Relaxed structures: Im-3m Ta(110) on C2/m TaAs2(20-1)

9 cells of Ta(110) on 3 of TaAs2(20-1), with [1-1-1] along [132]; the film is strained by +3.4% and −2.7% in the plane and +0.1% along its normal. The learned potential PET-MAD placed the film on the substrate, for up to three pairs of terminations. DFT then relaxed up to 6 Å on each side of the interface, with the rest of the substrate held and the rest of the film rigid, and the same atoms of each slab alone.

The interface (As36Ta63), relaxed in r2SCAN+rVV10:
99
Lattice="-5.1092 -6.8015 0 5.1092 -6.8015 0 0 0 38.4" pbc="T T F"
As -3.405 -7.466 7.599
As 0.001 -7.466 7.599
As 3.407 -7.466 7.599
As 0.001 -11.226 7.803
As -1.702 -4.424 7.803
As 1.704 -4.424 7.803
Ta -1.706 -9.343 8.485
Ta 1.7 -9.343 8.485
Ta -0.003 -2.541 8.485
Ta 0 -13.333 9.517
Ta -1.704 -6.531 9.517
Ta 1.703 -6.531 9.517
As -3.408 -4.592 10.12
As -0.002 -4.592 10.12
As 3.404 -4.592 10.12
As -3.405 -8.493 10.382
As 0.001 -8.493 10.382
As 3.407 -8.493 10.382
As 0 -13.6 12.243
As -1.703 -6.798 12.243
As 1.703 -6.798 12.243
As -1.703 -10.709 12.463
As 1.703 -10.709 12.463
As 0 -3.907 12.463
Ta -3.406 -8.758 13.064
Ta 0 -8.758 13.064
Ta 3.406 -8.758 13.064
Ta -3.406 -5.959 14.166
Ta 0 -5.959 14.166
Ta 3.406 -5.959 14.166
As 0 -10.809 14.766
As -1.703 -4.008 14.766
As 1.703 -4.008 14.766
As -1.701 -7.903 14.988
As 1.699 -7.9 14.989
As -0.004 -1.104 14.986
As -3.415 -6.283 16.892
As -0.018 -6.211 16.877
As 3.423 -6.248 16.863
As 0.012 -10.144 17.109
As -1.755 -3.364 17.127
As 1.706 -3.319 17.087
Ta -1.676 -8.19 17.689
Ta 1.703 -8.161 17.694
Ta -0.032 -1.437 17.684
Ta 0.013 -12.223 18.817
Ta 1.74 -5.327 18.78
Ta -1.768 -5.408 18.881
As -1.619 -10.32 19.514
As 1.626 -10.2 19.539
As -3.4 -7.52 19.626
As 3.422 -7.354 19.558
As 0.062 -7.235 19.581
As -0.102 -3.485 19.667
Ta 1.698 -8.084 21.537
Ta -2.945 -9.541 21.623
Ta 3.362 -5.681 21.583
Ta 0.56 -5.11 21.615
Ta -0.041 -10.301 21.66
Ta -3.985 -6.284 21.738
Ta -2.158 -4.162 21.664
Ta -0.529 -1.85 21.659
Ta -1.286 -7.256 21.762
Ta 2.263 -9.486 23.949
Ta 0.513 -11.73 24.022
Ta -0.608 -8.756 23.989
Ta -3.449 -7.971 23.966
Ta 3.942 -7.215 23.965
Ta 1.132 -6.515 23.956
Ta -1.715 -5.72 24.001
Ta 2.782 -4.215 23.969
Ta -0.002 -3.454 23.952
Ta -0.027 -10.252 26.261
Ta -2.865 -9.497 26.261
Ta 1.677 -7.985 26.261
Ta -1.162 -7.23 26.261
Ta -4 -6.474 26.261
Ta 3.38 -5.718 26.261
Ta 0.541 -4.962 26.261
Ta -2.297 -4.207 26.261
Ta -0.594 -1.939 26.261
Ta 0.544 -11.763 28.621
Ta 2.248 -9.496 28.621
Ta -0.591 -8.74 28.621
Ta -3.429 -7.985 28.621
Ta 3.95 -7.229 28.621
Ta 1.112 -6.473 28.621
Ta -1.726 -5.718 28.621
Ta 2.815 -4.206 28.621
Ta -0.023 -3.45 28.621
Ta -0.017 -10.252 30.835
Ta -2.856 -9.496 30.835
Ta 1.686 -7.985 30.835
Ta -1.153 -7.229 30.835
Ta -3.991 -6.473 30.835
Ta 3.389 -5.718 30.835
Ta 0.55 -4.962 30.835
Ta -2.288 -4.206 30.835
Ta -0.585 -1.939 30.835

The strained slab of Im-3m Ta(110) alone (Ta45), relaxed in r2SCAN+rVV10:
45
Lattice="-5.1092 -6.8015 0 5.1092 -6.8015 0 0 0 22.4" pbc="T T F"
Ta -0.063 -10.243 6.66
Ta -2.9 -9.485 6.66
Ta 1.641 -7.976 6.66
Ta -1.196 -7.218 6.66
Ta -4.036 -6.463 6.66
Ta 3.344 -5.709 6.66
Ta 0.507 -4.95 6.66
Ta -2.332 -4.196 6.66
Ta -0.629 -1.929 6.66
Ta 0.506 -11.753 8.886
Ta 2.209 -9.486 8.886
Ta -0.629 -8.73 8.886
Ta -3.468 -7.974 8.886
Ta 3.912 -7.219 8.886
Ta 1.074 -6.463 8.886
Ta -1.764 -5.707 8.886
Ta 2.777 -4.196 8.886
Ta -0.061 -3.44 8.886
Ta -0.062 -10.242 11.201
Ta -2.9 -9.486 11.201
Ta 1.641 -7.974 11.201
Ta -1.197 -7.219 11.201
Ta -4.036 -6.463 11.201
Ta 3.344 -5.707 11.201
Ta 0.506 -4.952 11.201
Ta -2.333 -4.196 11.201
Ta -0.629 -1.929 11.201
Ta 0.509 -11.752 13.561
Ta 2.212 -9.485 13.561
Ta -0.626 -8.729 13.561
Ta -3.465 -7.974 13.561
Ta 3.915 -7.218 13.561
Ta 1.077 -6.462 13.561
Ta -1.762 -5.707 13.561
Ta 2.78 -4.195 13.561
Ta -0.058 -3.439 13.561
Ta -0.053 -10.241 15.775
Ta -2.891 -9.485 15.775
Ta 1.65 -7.974 15.775
Ta -1.188 -7.218 15.775
Ta -4.026 -6.463 15.775
Ta 3.353 -5.707 15.775
Ta 0.515 -4.951 15.775
Ta -2.323 -4.195 15.775
Ta -0.62 -1.928 15.775
